Relaxed structures: Fm-3m Co2MnSi(110) on R-3 TiNb3O6(10-11)

2 cells of Co2MnSi(110) on 1 of TiNb3O6(10-11), with [1-12] along [1-10-1]; the film is strained by +0.3% and −4.7% in the plane and +2.4% along its normal. The learned potential PET-MAD placed the film on the substrate, for up to three pairs of terminations. DFT then relaxed up to 6 Å on each side of the interface, with the rest of the substrate held and the rest of the film rigid, and the same atoms of each slab alone.

The strained slab of Fm-3m Co2MnSi(110) alone (24 Co, 12 Mn and 12 Si atoms), relaxed in r2SCAN+rVV10:
48
Lattice="6.6211 0 0 1.9035 6.3415 0 0 0 24" pbc="T T F"
Mn 1.878 1.497 6.856
Mn 6.141 4.668 6.856
Si 4.009 3.083 7.042
Si 8.271 6.254 7.042
Co 4.167 0.738 7.052
Co 6.21 2.257 7.052
Co 1.809 3.909 7.052
Co 3.851 5.428 7.052
Co 0.824 0.716 9.002
Mn 5.187 1.499 9.027
Co 2.929 2.282 9.002
Si 7.319 3.084 8.968
Co 5.087 3.887 9.002
Mn 2.829 4.67 9.027
Co 7.191 5.453 9.002
Si 4.96 6.255 8.968
Co 4.123 0.702 11.009
Mn 1.88 1.495 11.012
Co 6.257 2.289 11.009
Si 4.01 3.081 10.993
Co 1.765 3.872 11.009
Mn 6.142 4.666 11.012
Co 3.898 5.46 11.009
Si 8.273 6.252 10.993
Co 0.812 0.705 13.009
Mn 5.189 1.498 13.009
Co 2.943 2.29 13.009
Si 7.32 3.083 13.009
Co 5.075 3.876 13.009
Mn 2.83 4.668 13.009
Co 7.206 5.461 13.009
Si 4.961 6.254 13.009
Co 4.123 0.705 15.027
Mn 1.878 1.498 15.027
Co 6.254 2.29 15.027
Si 4.009 3.083 15.027
Co 1.764 3.876 15.027
Mn 6.14 4.668 15.027
Co 3.895 5.461 15.027
Si 8.271 6.254 15.027
Co 0.812 0.705 17.045
Mn 5.189 1.498 17.045
Co 2.943 2.29 17.045
Si 7.32 3.083 17.045
Co 5.075 3.876 17.045
Mn 2.83 4.668 17.045
Co 7.206 5.461 17.045
Si 4.961 6.254 17.045
